Relaxed structures: R-3m PdCoO2(01-15) on P63mc MoN(10-11)

4 cells of PdCoO2(01-15) on 2 of MoN(10-11), with [2-1-10] along [1-210]; the film is strained by +4.7% and +1.8% in the plane and −3.5% along its normal. The learned potential PET-MAD placed the film on the substrate, for up to three pairs of terminations. DFT then relaxed up to 6 Å on each side of the interface, with the rest of the substrate held and the rest of the film rigid, and the same atoms of each slab alone.

The interface (24 Co, 64 Mo, 64 N, 48 O and 24 Pd atoms), relaxed in r2SCAN+rVV10:
224
Lattice="5.7333 0 0 0 15.0239 0 0 0 40.32" pbc="T T F"
N 1.433 6.749 7.399
N 4.295 6.746 7.401
N 1.428 14.258 7.401
N 4.3 14.261 7.399
Mo 1.426 1.411 7.831
Mo 4.306 1.41 7.836
Mo 0 5.321 7.843
Mo 2.861 5.331 7.83
Mo 1.439 8.922 7.836
Mo 4.292 8.923 7.831
Mo 2.867 12.833 7.843
Mo 5.727 12.843 7.83
N 1.435 3.567 7.896
N 4.299 3.567 7.894
N 1.432 11.079 7.894
N 4.301 11.079 7.896
N 0.003 0.843 9.284
N 2.862 0.864 9.266
Mo 2.872 2.974 9.344
Mo 5.729 2.968 9.339
N 2.869 8.354 9.284
N 5.729 8.376 9.266
Mo 0.005 10.486 9.344
Mo 2.862 10.48 9.339
Mo 1.398 6.71 9.513
Mo 4.336 6.71 9.515
Mo 1.469 14.222 9.515
Mo 4.265 14.222 9.513
N 2.867 5.147 9.851
N 5.732 5.105 9.906
N 2.866 12.617 9.906
N 0 12.659 9.851
N 4.297 2.624 11.032
N 1.429 2.665 11.021
N 1.431 10.136 11.032
N 4.296 10.177 11.021
Mo 0.034 1.072 11.496
Mo 2.814 1.056 11.477
Mo 1.511 4.782 11.511
Mo 4.218 4.765 11.509
Mo 2.901 8.584 11.496
Mo 5.681 8.568 11.477
Mo 1.351 12.277 11.509
Mo 4.378 12.294 11.511
N 4.296 6.913 11.704
N 1.433 6.95 11.697
N 1.429 14.425 11.704
N 4.3 14.462 11.697
N 0 4.23 12.922
N 2.867 11.742 12.922
N 2.867 4.096 13.039
N 0 11.607 13.039
Mo 1.318 2.552 13.206
Mo 4.416 2.552 13.206
Mo 2.867 6.264 13.156
Mo 1.549 10.064 13.206
Mo 4.184 10.064 13.206
Mo 0 13.776 13.156
Mo 0 6.326 13.279
Mo 2.867 13.838 13.279
N 2.867 1.019 13.541
N 0 8.531 13.541
N 0 0.886 13.66
N 2.867 8.399 13.66
N 1.432 5.869 14.784
N 4.301 5.869 14.784
N 1.435 13.381 14.784
N 4.299 13.381 14.784
Mo 0 4.211 15.142
Mo 2.867 11.723 15.142
Mo 1.549 0.526 15.169
Mo 4.184 0.526 15.169
Mo 2.867 4.326 15.219
Mo 1.318 8.038 15.169
Mo 4.416 8.038 15.169
Mo 0 11.838 15.219
N 1.432 2.661 15.406
N 4.301 2.661 15.406
N 1.435 10.173 15.406
N 4.299 10.173 15.406
N 2.868 7.461 16.646
N 5.729 14.973 16.646
N 5.732 7.367 16.733
N 2.87 14.879 16.733
Mo 0.004 2.045 16.905
Mo 2.867 2.027 16.878
Mo 1.549 5.78 16.901
Mo 4.2 5.789 16.909
Mo 0.009 9.539 16.878
Mo 2.858 9.557 16.905
Mo 1.322 13.291 16.899
Mo 4.403 13.302 16.91
N 0.02 4.253 17.309
N 2.848 11.765 17.309
N 2.893 4.171 17.394
N 5.711 11.683 17.393
N 1.422 1.667 18.496
N 4.318 1.707 18.496
N 1.445 9.179 18.5
N 4.283 9.219 18.493
Mo 2.901 0.14 18.913
Mo 5.692 0.099 18.875
Mo 2.91 7.61 18.875
Mo 5.699 7.652 18.912
Mo 1.398 3.875 18.985
Mo 4.423 3.882 19.025
Mo 1.47 11.387 18.985
Mo 4.179 11.394 19.025
N 1.459 6.016 19.074
N 1.409 13.529 19.073
N 4.345 5.983 19.152
N 4.257 13.495 19.152
N 2.953 3.268 20.413
N 5.648 10.78 20.412
N 0.106 3.22 20.472
N 2.762 10.732 20.472
Mo 1.534 1.485 20.592
Mo 4.372 1.474 20.602
Mo 0.108 5.442 20.625
Mo 2.82 5.436 20.595
Mo 1.335 8.996 20.593
Mo 4.23 8.987 20.601
Mo 0.048 12.948 20.595
Mo 2.761 12.954 20.624
N 2.936 0.043 21.013
N 0.096 0.068 20.98
N 2.772 7.58 20.979
N 5.666 7.556 21.013
O 4.571 4.891 22.221
O 4.031 12.404 22.221
O 1.727 4.872 22.278
O 1.142 12.384 22.278
Co 0.291 3.513 22.42
Co 3.169 3.507 22.417
Co 2.578 11.026 22.419
Co 5.433 11.02 22.416
O 1.744 2.273 22.509
O 4.606 2.263 22.515
O 1.125 9.785 22.51
O 3.996 9.775 22.515
Pd 2.041 6.546 23.444
Pd 4.903 6.547 23.424
Pd 0.827 14.059 23.444
Pd 3.698 14.06 23.424
O 0.482 3.33 24.322
O 3.353 3.331 24.31
O 2.386 10.842 24.321
O 5.249 10.843 24.309
Co 1.937 2.038 24.396
Co 4.804 2.035 24.398
Co 3.798 9.547 24.399
Co 0.932 9.55 24.397
O 0.554 0.767 24.462
O 3.419 0.764 24.461
O 2.313 8.279 24.462
O 5.182 8.276 24.46
Pd 0.624 5.053 25.364
Pd 3.494 5.055 25.355
Pd 2.245 12.564 25.363
Pd 5.108 12.567 25.355
Co 0.646 0.541 26.331
Co 3.513 0.541 26.331
O 2.074 1.818 26.257
O 4.941 1.818 26.259
Co 2.223 8.053 26.331
Co 5.089 8.052 26.33
O 0.794 9.33 26.257
O 3.663 9.33 26.259
O 0.759 6.784 26.396
O 3.625 6.782 26.395
O 2.11 14.295 26.396
O 4.976 14.294 26.395
Pd 2.152 3.56 27.297
Pd 5.018 3.56 27.297
Pd 0.718 11.072 27.297
Pd 3.585 11.072 27.297
O 0.718 0.296 28.2
O 3.585 0.296 28.2
O 2.151 7.808 28.2
O 5.018 7.808 28.2
O 2.151 5.283 28.345
O 5.018 5.283 28.345
Co 0.717 6.541 28.266
Co 3.583 6.541 28.266
O 0.718 12.795 28.345
O 3.585 12.795 28.345
Co 2.15 14.053 28.266
Co 5.017 14.053 28.266
Pd 0.718 2.027 29.227
Pd 3.585 2.027 29.227
Pd 2.152 9.539 29.227
Pd 5.018 9.539 29.227
O 0.717 6.306 30.144
O 3.584 6.306 30.144
O 2.15 13.818 30.144
O 5.017 13.818 30.144
Co 2.149 5.033 30.211
Co 5.016 5.033 30.211
Co 0.716 12.545 30.211
Co 3.583 12.545 30.211
O 0.717 3.763 30.263
O 3.584 3.763 30.263
O 2.15 11.275 30.263
O 5.017 11.275 30.263
Pd 2.15 0.58 31.165
Pd 5.017 0.58 31.165
Pd 0.717 8.092 31.165
Pd 3.584 8.092 31.165
Co 0.716 3.434 32.071
Co 3.583 3.434 32.071
O 2.149 4.723 32.093
O 5.016 4.723 32.093
Co 2.15 10.945 32.071
Co 5.016 10.945 32.071
O 0.716 12.235 32.093
O 3.583 12.235 32.093
O 2.148 2.263 32.229
O 5.015 2.263 32.229
O 0.715 9.775 32.229
O 3.582 9.775 32.229
Pd 2.157 6.592 32.942
Pd 5.024 6.592 32.942
Pd 0.724 14.104 32.942
Pd 3.59 14.104 32.942

The strained slab of R-3m PdCoO2(01-15) alone (24 Co, 48 O and 24 Pd atoms), relaxed in r2SCAN+rVV10:
96
Lattice="5.7333 0 0 0 15.0239 0 0 0 24" pbc="T T F"
O 2.153 4.797 6.744
O 5.019 4.797 6.744
O 0.719 12.309 6.744
O 3.586 12.309 6.744
O 2.153 2.388 6.865
O 5.019 2.388 6.865
Co 0.719 3.622 6.899
Co 3.586 3.622 6.899
O 0.719 9.9 6.865
O 3.586 9.9 6.865
Co 2.153 11.134 6.899
Co 5.019 11.134 6.899
Pd 2.153 6.446 7.795
Pd 5.019 6.446 7.795
Pd 0.719 13.958 7.795
Pd 3.586 13.958 7.795
Co 2.153 2.029 8.697
Co 5.02 2.029 8.697
O 0.72 3.298 8.693
O 3.586 3.298 8.693
Co 0.72 9.541 8.697
Co 3.586 9.541 8.697
O 2.153 10.81 8.693
O 5.02 10.81 8.693
O 0.72 0.752 8.761
O 3.586 0.752 8.761
O 2.153 8.264 8.761
O 5.02 8.264 8.761
Pd 0.72 5.03 9.704
Pd 3.586 5.03 9.704
Pd 2.153 12.542 9.704
Pd 5.02 12.542 9.704
Co 0.72 0.522 10.638
Co 3.587 0.522 10.638
O 2.153 1.782 10.588
O 5.02 1.782 10.588
Co 2.153 8.034 10.638
Co 5.02 8.034 10.638
O 0.72 9.294 10.588
O 3.587 9.294 10.588
O 0.72 6.761 10.717
O 3.587 6.761 10.717
O 2.153 14.273 10.717
O 5.02 14.273 10.717
Pd 2.154 3.525 11.616
Pd 5.021 3.525 11.616
Pd 0.721 11.037 11.616
Pd 3.588 11.037 11.616
O 0.721 0.261 12.52
O 3.587 0.261 12.52
O 2.154 7.773 12.52
O 5.021 7.773 12.52
Co 0.719 6.506 12.586
Co 3.586 6.506 12.586
Co 2.153 14.018 12.586
Co 5.019 14.018 12.586
O 2.154 5.247 12.665
O 5.021 5.247 12.665
O 0.721 12.759 12.665
O 3.588 12.759 12.665
Pd 0.721 1.992 13.547
Pd 3.588 1.992 13.547
Pd 2.154 9.504 13.547
Pd 5.021 9.504 13.547
Co 2.152 4.998 14.53
Co 5.019 4.998 14.53
O 0.72 6.27 14.463
O 3.586 6.27 14.463
Co 0.719 12.51 14.53
Co 3.585 12.51 14.53
O 2.153 13.782 14.463
O 5.02 13.782 14.463
O 0.72 3.728 14.583
O 3.586 3.728 14.583
O 2.153 11.24 14.583
O 5.02 11.24 14.583
Pd 2.153 0.545 15.484
Pd 5.02 0.545 15.484
Pd 0.72 8.057 15.484
Pd 3.586 8.057 15.484
Co 0.719 3.398 16.39
Co 3.586 3.398 16.39
O 2.152 4.688 16.412
O 5.019 4.688 16.412
Co 2.152 10.91 16.39
Co 5.019 10.91 16.39
O 0.719 12.2 16.412
O 3.585 12.2 16.412
O 2.151 2.228 16.549
O 5.018 2.228 16.549
O 0.718 9.74 16.549
O 3.584 9.74 16.549
Pd 2.16 6.557 17.262
Pd 5.026 6.557 17.262
Pd 0.726 14.069 17.262
Pd 3.593 14.069 17.262

The interface (24 Co, 64 Mo, 64 N, 48 O and 24 Pd atoms), relaxed in r2SCAN+rVV10:
224
Lattice="5.7333 0 0 0 15.0239 0 0 0 40.32" pbc="T T F"
N 1.433 6.749 7.416
N 4.295 6.746 7.419
N 1.428 14.258 7.419
N 4.3 14.261 7.416
Mo 1.426 1.411 7.849
Mo 2.861 5.331 7.848
Mo 4.292 8.923 7.849
Mo 5.727 12.843 7.848
Mo 4.306 1.41 7.853
N 1.435 3.567 7.913
N 4.299 3.567 7.912
Mo 0 5.321 7.861
Mo 1.439 8.922 7.853
N 1.432 11.079 7.912
N 4.301 11.079 7.913
Mo 2.867 12.833 7.861
N 0.003 0.843 9.302
N 2.862 0.864 9.283
N 2.869 8.354 9.302
N 5.729 8.376 9.283
Mo 2.872 2.974 9.362
Mo 5.729 2.968 9.356
Mo 0.005 10.486 9.362
Mo 2.862 10.48 9.356
Mo 1.398 6.71 9.531
Mo 4.336 6.71 9.532
Mo 1.469 14.222 9.532
Mo 4.265 14.222 9.531
N 2.867 5.147 9.868
N 5.732 5.105 9.924
N 2.866 12.617 9.924
N 0 12.659 9.868
N 4.297 2.624 11.049
N 1.429 2.665 11.039
N 1.431 10.136 11.049
N 4.296 10.177 11.039
Mo 0.034 1.072 11.514
Mo 2.814 1.056 11.495
Mo 1.511 4.782 11.529
Mo 4.218 4.765 11.527
Mo 2.901 8.584 11.514
Mo 5.681 8.568 11.495
Mo 1.351 12.277 11.527
Mo 4.378 12.294 11.529
N 4.296 6.913 11.721
N 1.433 6.95 11.714
N 1.429 14.425 11.721
N 4.3 14.462 11.714
N 0 4.23 12.94
N 2.867 11.742 12.94
N 2.867 4.096 13.056
N 0 11.607 13.056
Mo 1.318 2.552 13.224
Mo 4.416 2.552 13.224
Mo 2.867 6.264 13.173
Mo 1.549 10.064 13.224
Mo 4.184 10.064 13.224
Mo 0 13.776 13.173
Mo 0 6.326 13.297
Mo 2.867 13.838 13.297
N 2.867 1.019 13.559
N 0 8.531 13.559
N 0 0.886 13.677
N 2.867 8.399 13.677
N 1.432 5.869 14.801
N 4.301 5.869 14.801
N 1.435 13.381 14.801
N 4.299 13.381 14.801
Mo 1.549 0.526 15.187
Mo 4.184 0.526 15.187
Mo 0 4.211 15.16
Mo 2.867 4.326 15.237
Mo 1.318 8.038 15.187
Mo 4.416 8.038 15.187
Mo 2.867 11.723 15.16
Mo 0 11.838 15.237
N 1.432 2.661 15.423
N 4.301 2.661 15.423
N 1.435 10.173 15.423
N 4.299 10.173 15.423
N 2.848 7.454 16.718
N 0.016 14.966 16.717
N 5.717 7.375 16.782
N 2.885 14.887 16.782
Mo 2.907 2.029 16.898
Mo 5.727 2.037 16.912
Mo 1.514 5.776 16.914
Mo 4.195 5.776 16.914
Mo 2.873 9.549 16.912
Mo 5.697 9.54 16.898
Mo 1.355 13.288 16.913
Mo 4.408 13.29 16.916
N 5.731 4.241 17.338
N 2.87 11.753 17.337
N 2.87 4.165 17.389
N 5.732 11.678 17.389
N 1.492 1.708 18.51
N 4.372 1.696 18.537
N 1.375 9.22 18.513
N 4.229 9.208 18.535
Mo 0.132 0.164 18.976
Mo 2.958 0.185 18.982
Mo 1.413 3.827 19.006
Mo 4.331 3.833 19.003
Mo 2.734 7.677 18.977
Mo 5.643 7.697 18.982
Mo 1.454 11.338 19.005
Mo 4.269 11.345 19.003
N 1.323 6.036 19.07
N 4.179 6.044 19.077
N 1.545 13.548 19.07
N 4.421 13.555 19.079
N 2.95 3.23 20.449
N 5.651 10.743 20.448
N 0.093 3.22 20.477
Mo 2.792 5.346 20.48
Mo 5.656 5.364 20.476
N 2.774 10.732 20.477
Mo 0.077 12.858 20.481
Mo 2.943 12.876 20.476
Mo 1.638 1.481 20.727
Mo 4.489 1.479 20.721
Mo 1.23 8.993 20.728
Mo 4.112 8.991 20.72
N 2.669 7.502 21.063
N 5.534 7.493 21.066
N 0.198 15.014 21.063
N 3.066 15.005 21.066
Pd 0.856 4.338 22.462
Pd 3.728 4.342 22.477
Pd 2.01 11.849 22.462
Pd 4.87 11.855 22.477
O 1.884 1.279 22.896
O 4.752 1.279 22.898
O 0.981 8.79 22.896
O 3.849 8.791 22.898
Co 2.412 7.508 23.068
Co 5.277 7.506 23.069
Co 0.455 15.019 23.069
Co 3.321 15.02 23.068
O 0.956 6.262 23.242
O 3.82 6.263 23.242
O 1.912 13.773 23.241
O 4.778 13.776 23.244
Pd 2.134 2.887 24.176
Pd 5.002 2.883 24.18
Pd 0.732 10.398 24.176
Pd 3.597 10.396 24.18
O 2.302 7.3 24.986
O 5.17 7.3 24.988
O 0.564 14.813 24.987
O 3.431 14.811 24.987
Co 0.859 6.017 25.095
Co 3.726 6.018 25.094
Co 2.007 13.53 25.094
Co 4.875 13.53 25.095
O 2.265 4.717 25.167
O 5.132 4.716 25.167
O 0.602 12.228 25.166
O 3.467 12.23 25.167
Pd 0.667 1.472 26.079
Pd 3.533 1.471 26.078
Pd 2.199 8.983 26.079
Pd 5.066 8.984 26.079
Co 2.2 4.485 27.037
Co 5.066 4.485 27.037
O 0.769 5.762 26.969
O 3.636 5.763 26.968
Co 0.667 11.997 27.037
Co 3.533 11.996 27.037
O 2.097 13.275 26.968
O 4.963 13.274 26.97
O 0.748 3.212 27.107
O 3.614 3.21 27.107
O 2.118 10.723 27.107
O 4.985 10.723 27.107
Pd 0.717 7.499 28.009
Pd 3.584 7.499 28.009
Pd 2.15 15.011 28.009
Pd 5.017 15.011 28.009
O 2.15 4.233 28.904
O 5.017 4.233 28.904
O 0.717 11.745 28.904
O 3.583 11.745 28.904
Co 0.715 2.963 28.985
Co 3.582 2.963 28.985
Co 2.149 10.475 28.985
Co 5.015 10.475 28.985
O 2.15 1.716 29.055
O 5.017 1.716 29.055
O 0.717 9.227 29.055
O 3.583 9.227 29.055
Pd 2.15 5.976 29.914
Pd 5.016 5.976 29.914
Pd 0.716 13.488 29.914
Pd 3.583 13.488 29.914
O 0.716 0.2 30.944
O 3.583 0.2 30.944
Co 2.148 1.461 30.941
Co 5.015 1.461 30.941
O 0.716 2.73 30.878
O 3.583 2.73 30.878
O 2.15 7.712 30.944
O 5.016 7.712 30.944
Co 0.715 8.973 30.941
Co 3.582 8.973 30.941
O 2.149 10.242 30.878
O 5.016 10.242 30.878
Pd 0.715 4.543 31.836
Pd 3.582 4.543 31.836
Pd 2.149 12.055 31.836
Pd 5.015 12.055 31.836
Co 2.149 7.352 32.727
Co 5.015 7.352 32.727
Co 0.715 14.864 32.727
Co 3.582 14.864 32.727
O 2.149 1.065 32.768
O 5.016 1.065 32.768
O 0.716 8.577 32.768
O 3.582 8.577 32.768
O 0.715 6.185 32.895
O 3.581 6.185 32.895
O 2.148 13.697 32.895
O 5.014 13.697 32.895

The strained slab of R-3m PdCoO2(01-15) alone (24 Co, 48 O and 24 Pd atoms), relaxed in r2SCAN+rVV10:
96
Lattice="5.7333 0 0 0 15.0239 0 0 0 24" pbc="T T F"
Pd 0.719 4.425 6.74
Pd 3.586 4.425 6.74
Pd 2.153 11.937 6.74
Pd 5.019 11.937 6.74
O 2.15 1.248 7.458
O 5.017 1.248 7.458
O 0.717 8.761 7.458
O 3.584 8.761 7.458
Co 0.717 0.076 7.615
Co 3.584 0.076 7.615
O 0.717 6.301 7.589
O 3.584 6.301 7.589
Co 2.15 7.588 7.615
Co 5.017 7.588 7.615
O 2.15 13.813 7.589
O 5.017 13.813 7.589
Pd 2.151 2.922 8.518
Pd 5.018 2.922 8.518
Pd 0.718 10.434 8.518
Pd 3.584 10.434 8.518
O 2.151 7.256 9.421
O 5.017 7.256 9.421
O 0.717 14.768 9.421
O 3.584 14.768 9.421
O 2.151 4.713 9.528
O 5.017 4.713 9.528
Co 0.718 5.99 9.467
Co 3.584 5.99 9.467
O 0.718 12.225 9.528
O 3.584 12.225 9.528
Co 2.151 13.502 9.467
Co 5.018 13.502 9.467
Pd 0.718 1.483 10.445
Pd 3.585 1.483 10.445
Pd 2.151 8.995 10.445
Pd 5.018 8.995 10.445
O 0.718 5.745 11.34
O 3.585 5.745 11.34
O 2.151 13.257 11.34
O 5.018 13.257 11.34
Co 2.151 4.474 11.404
Co 5.018 4.474 11.404
Co 0.718 11.986 11.404
Co 3.585 11.986 11.404
O 0.718 3.208 11.473
O 3.585 3.208 11.473
O 2.151 10.72 11.473
O 5.018 10.72 11.473
Pd 0.719 7.49 12.378
Pd 3.586 7.49 12.378
Pd 2.153 15.002 12.378
Pd 5.019 15.002 12.378
O 2.152 4.224 13.272
O 5.019 4.224 13.272
O 0.719 11.736 13.272
O 3.586 11.736 13.272
O 2.152 1.706 13.423
O 5.019 1.706 13.423
Co 0.718 2.954 13.354
Co 3.584 2.954 13.354
O 0.719 9.218 13.423
O 3.586 9.218 13.423
Co 2.151 10.466 13.354
Co 5.018 10.466 13.354
Pd 2.152 5.967 14.283
Pd 5.019 5.967 14.283
Pd 0.719 13.479 14.283
Pd 3.585 13.479 14.283
O 0.718 2.72 15.247
O 3.585 2.72 15.247
O 2.151 10.232 15.247
O 5.018 10.232 15.247
O 0.718 0.19 15.313
O 3.585 0.19 15.313
Co 2.151 1.452 15.31
Co 5.017 1.452 15.31
O 2.152 7.702 15.313
O 5.018 7.702 15.313
Co 0.717 8.964 15.31
Co 3.584 8.964 15.31
Pd 0.718 4.534 16.204
Pd 3.584 4.534 16.204
Pd 2.151 12.046 16.204
Pd 5.018 12.046 16.204
O 2.151 1.055 17.136
O 5.018 1.055 17.136
Co 2.151 7.343 17.095
Co 5.018 7.343 17.095
O 0.718 8.567 17.136
O 3.585 8.567 17.136
Co 0.718 14.855 17.095
Co 3.584 14.855 17.095
O 0.717 6.176 17.264
O 3.584 6.176 17.264
O 2.15 13.688 17.264
O 5.017 13.688 17.264
